Relaxed structures: BiAsSe3

In BiAsSe3, one As atom in 7 was replaced by Si, Ni or Sb. All runs used one cell of 35 atoms, in which the atoms and the lattice relaxed.

BiAsSe3 (R3m), relaxed in r2SCAN+rVV10 (our DFT code):
{"group": "R3m", "cell": {"a": 3.954, "c": 28.744}, "sites": [["As", "3a", 0, 0, 0.7922], ["Bi", "3a", 0, 0, 0.9965], ["Se", "3a", 0, 0, 0.1729], ["Se", "3a", 0, 0, 0.3999], ["Se", "3a", 0, 0, 0.6053]]}

BiAsSe3 (R3m), relaxed in rVV10 (our DFT code):
{"group": "R3m", "cell": {"a": 4.053, "c": 28.434}, "sites": [["As", "3a", 0, 0, 0.2058], ["Bi", "3a", 0, 0, 0.0053], ["Se", "3a", 0, 0, 0.3979], ["Se", "3a", 0, 0, 0.6003], ["Se", "3a", 0, 0, 0.8238]]}

BiAsSe3 (R3m), relaxed in LDA (CP2K):
{"group": "R3m", "cell": {"a": 3.931, "c": 27.297}, "sites": [["As", "3a", 0, 0, 0.2058], ["Bi", "3a", 0, 0, 0.0057], ["Se", "3a", 0, 0, 0.4003], ["Se", "3a", 0, 0, 0.5992], ["Se", "3a", 0, 0, 0.8222]]}

Si substituting for As in BiAsSe3 (R3m), 1 in 7, spin-polarized, relaxed in r2SCAN+rVV10 (our DFT code) (doubtful: the cells may differ in a second way, such as a distortion that only some of them made, so their differences needn't come from the stated change):
{"group": "R3", "cell": {"a": 10.676, "c": 28.85}, "sites": [["As", "9b", 0.0578, 0.563, 0.2694], ["As", "9b", 0.1322, 0.4533, 0.9303], ["Bi", "3a", 0, 0, 0.1409], ["Bi", "9b", 0.0458, 0.8053, 0.7993], ["Bi", "9b", 0.1423, 0.4332, 0.1444], ["Se", "3a", 0, 0, 0.3121], ["Se", "3a", 0, 0, 0.5388], ["Se", "3a", 0, 0, 0.7445], ["Se", "9b", 0.0238, 0.8133, 0.9823], ["Se", "9b", 0.0442, 0.8082, 0.4161], ["Se", "9b", 0.0516, 0.8106, 0.2086], ["Se", "9b", 0.1237, 0.4049, 0.3157], ["Se", "9b", 0.1418, 0.429, 0.5437], ["Se", "9b", 0.1425, 0.4286, 0.7506], ["Si", "3a", 0, 0, 0.9497]]}

Si substituting for As in BiAsSe3 (R3m), 1 in 7, spin-polarized, relaxed in rVV10 (our DFT code):
{"group": "R3", "cell": {"a": 10.771, "c": 28.505}, "sites": [["As", "9b", 0.0255, 0.2262, 0.7319], ["As", "9b", 0.1536, 0.7466, 0.0637], ["Bi", "3a", 0, 0, 0.8606], ["Bi", "9b", 0.0439, 0.2361, 0.5257], ["Bi", "9b", 0.139, 0.7128, 0.8667], ["Se", "3a", 0, 0, 0.2572], ["Se", "3a", 0, 0, 0.4584], ["Se", "3a", 0, 0, 0.6823], ["Se", "9b", 0.0454, 0.2376, 0.9202], ["Se", "9b", 0.0486, 0.2379, 0.1235], ["Se", "9b", 0.0494, 0.2464, 0.348], ["Se", "9b", 0.1415, 0.7118, 0.255], ["Se", "9b", 0.1448, 0.7178, 0.4573], ["Se", "9b", 0.15, 0.7021, 0.6818], ["Si", "3a", 0, 0, 0.0525]]}

Si substituting for As in BiAsSe3 (R3m), 1 in 7, spin-polarized, relaxed in LDA (CP2K):
{"group": "R3", "cell": {"a": 10.363, "c": 27.354}, "sites": [["As", "9b", 0.0518, 0.8101, 0.6036], ["As", "9b", 0.1404, 0.427, 0.9372], ["Bi", "3a", 0, 0, 0.1378], ["Bi", "9b", 0.0476, 0.8088, 0.8032], ["Bi", "9b", 0.1411, 0.4288, 0.138], ["Se", "3a", 0, 0, 0.3206], ["Se", "3a", 0, 0, 0.5444], ["Se", "3a", 0, 0, 0.7421], ["Se", "9b", 0.0444, 0.8081, 0.4093], ["Se", "9b", 0.0449, 0.8202, 0.9852], ["Se", "9b", 0.0493, 0.8099, 0.2104], ["Se", "9b", 0.142, 0.4286, 0.7429], ["Se", "9b", 0.1429, 0.427, 0.3207], ["Se", "9b", 0.1499, 0.4374, 0.545], ["Si", "3a", 0, 0, 0.9359]]}

Ni substituting for As in BiAsSe3 (R3m), 1 in 7, spin-polarized, relaxed in r2SCAN+rVV10 (our DFT code) (doubtful: the cells may differ in a second way, such as a distortion that only some of them made, so their differences needn't come from the stated change):
{"group": "R3", "cell": {"a": 10.483, "c": 28.777}, "sites": [["As", "9b", 0.0646, 0.5818, 0.4117], ["As", "9b", 0.1447, 0.4224, 0.0811], ["Bi", "3a", 0, 0, 0.2874], ["Bi", "9b", 0.0492, 0.8069, 0.9422], ["Bi", "9b", 0.1434, 0.428, 0.2858], ["Ni", "3a", 0, 0, 0.0757], ["Se", "3a", 0, 0, 0.4612], ["Se", "3a", 0, 0, 0.6819], ["Se", "3a", 0, 0, 0.8838], ["Se", "9b", 0.0402, 0.8088, 0.5581], ["Se", "9b", 0.0448, 0.8183, 0.1229], ["Se", "9b", 0.0455, 0.8026, 0.3481], ["Se", "9b", 0.1127, 0.4114, 0.4603], ["Se", "9b", 0.146, 0.4343, 0.8911], ["Se", "9b", 0.1558, 0.4412, 0.6912]]}

Ni substituting for As in BiAsSe3 (R3m), 1 in 7, spin-polarized, relaxed in rVV10 (our DFT code) (doubtful):
{"group": "R3", "cell": {"a": 10.677, "c": 28.283}, "sites": [["As", "9b", 0.0607, 0.8088, 0.6036], ["As", "9b", 0.1383, 0.4245, 0.9391], ["Bi", "3a", 0, 0, 0.1396], ["Bi", "9b", 0.0488, 0.8079, 0.8018], ["Bi", "9b", 0.1416, 0.4281, 0.1394], ["Ni", "3a", 0, 0, 0.9317], ["Se", "3a", 0, 0, 0.3212], ["Se", "3a", 0, 0, 0.5413], ["Se", "3a", 0, 0, 0.7422], ["Se", "9b", 0.0412, 0.8066, 0.4114], ["Se", "9b", 0.0437, 0.8248, 0.9816], ["Se", "9b", 0.0495, 0.8081, 0.2077], ["Se", "9b", 0.1348, 0.4234, 0.3202], ["Se", "9b", 0.1431, 0.43, 0.7446], ["Se", "9b", 0.1576, 0.4438, 0.5478]]}

Ni substituting for As in BiAsSe3 (R3m), 1 in 7, spin-polarized, relaxed in LDA (CP2K) (doubtful):
{"group": "R3", "cell": {"a": 10.34, "c": 27.035}, "sites": [["As", "9b", 0.0523, 0.8082, 0.7471], ["As", "9b", 0.1403, 0.4247, 0.0812], ["Bi", "3a", 0, 0, 0.2805], ["Bi", "9b", 0.0485, 0.809, 0.9458], ["Bi", "9b", 0.1393, 0.4282, 0.2808], ["Ni", "3a", 0, 0, 0.0753], ["Se", "3a", 0, 0, 0.4657], ["Se", "3a", 0, 0, 0.686], ["Se", "3a", 0, 0, 0.8834], ["Se", "9b", 0.0419, 0.8068, 0.5515], ["Se", "9b", 0.0435, 0.8265, 0.1258], ["Se", "9b", 0.049, 0.8092, 0.3527], ["Se", "9b", 0.1409, 0.4265, 0.465], ["Se", "9b", 0.143, 0.4288, 0.8843], ["Se", "9b", 0.1573, 0.4459, 0.6914]]}

Sb substituting for As in BiAsSe3 (R3m), 1 in 7, relaxed in r2SCAN+rVV10 (our DFT code) (doubtful: the cells may differ in a second way, such as a distortion that only some of them made, so their differences needn't come from the stated change):
{"group": "R3", "cell": {"a": 10.726, "c": 28.886}, "sites": [["As", "9b", 0.0945, 0.2356, 0.3062], ["As", "9b", 0.1563, 0.6984, 0.6289], ["Bi", "3a", 0, 0, 0.4327], ["Bi", "9b", 0.0447, 0.2316, 0.1012], ["Bi", "9b", 0.1479, 0.7187, 0.431], ["Sb", "3a", 0, 0, 0.6453], ["Se", "3a", 0, 0, 0.0355], ["Se", "3a", 0, 0, 0.2593], ["Se", "3a", 0, 0, 0.8198], ["Se", "9b", 0.0339, 0.2191, 0.9192], ["Se", "9b", 0.0402, 0.2305, 0.6973], ["Se", "9b", 0.0484, 0.2395, 0.489], ["Se", "9b", 0.1, 0.7023, 0.2552], ["Se", "9b", 0.1475, 0.715, 0.0298], ["Se", "9b", 0.148, 0.7164, 0.8222]]}

Sb substituting for As in BiAsSe3 (R3m), 1 in 7, relaxed in rVV10 (our DFT code):
{"group": "R3", "cell": {"a": 10.858, "c": 28.523}, "sites": [["As", "9b", 0.0374, 0.8198, 0.037], ["As", "9b", 0.174, 0.4302, 0.3629], ["Bi", "3a", 0, 0, 0.5663], ["Bi", "9b", 0.0504, 0.8135, 0.2342], ["Bi", "9b", 0.1442, 0.4314, 0.5637], ["Sb", "3a", 0, 0, 0.3615], ["Se", "3a", 0, 0, 0.1761], ["Se", "3a", 0, 0, 0.7456], ["Se", "3a", 0, 0, 0.9685], ["Se", "9b", 0.0435, 0.7853, 0.4152], ["Se", "9b", 0.0446, 0.8114, 0.6379], ["Se", "9b", 0.0515, 0.8138, 0.8405], ["Se", "9b", 0.1397, 0.4298, 0.9691], ["Se", "9b", 0.1426, 0.4283, 0.1737], ["Se", "9b", 0.1473, 0.4403, 0.7491]]}

Sb substituting for As in BiAsSe3 (R3m), 1 in 7, relaxed in LDA (CP2K):
{"group": "R3", "cell": {"a": 10.455, "c": 27.401}, "sites": [["As", "9b", 0.0404, 0.8089, 0.7471], ["As", "9b", 0.1487, 0.4315, 0.0794], ["Bi", "3a", 0, 0, 0.2797], ["Bi", "9b", 0.0478, 0.8104, 0.9474], ["Bi", "9b", 0.1449, 0.4287, 0.2792], ["Sb", "3a", 0, 0, 0.0801], ["Se", "3a", 0, 0, 0.4629], ["Se", "3a", 0, 0, 0.6858], ["Se", "3a", 0, 0, 0.8867], ["Se", "9b", 0.0462, 0.81, 0.3532], ["Se", "9b", 0.0505, 0.7956, 0.132], ["Se", "9b", 0.0519, 0.8122, 0.5525], ["Se", "9b", 0.1375, 0.4229, 0.6848], ["Se", "9b", 0.1429, 0.431, 0.4631], ["Se", "9b", 0.1434, 0.4286, 0.8857]]}
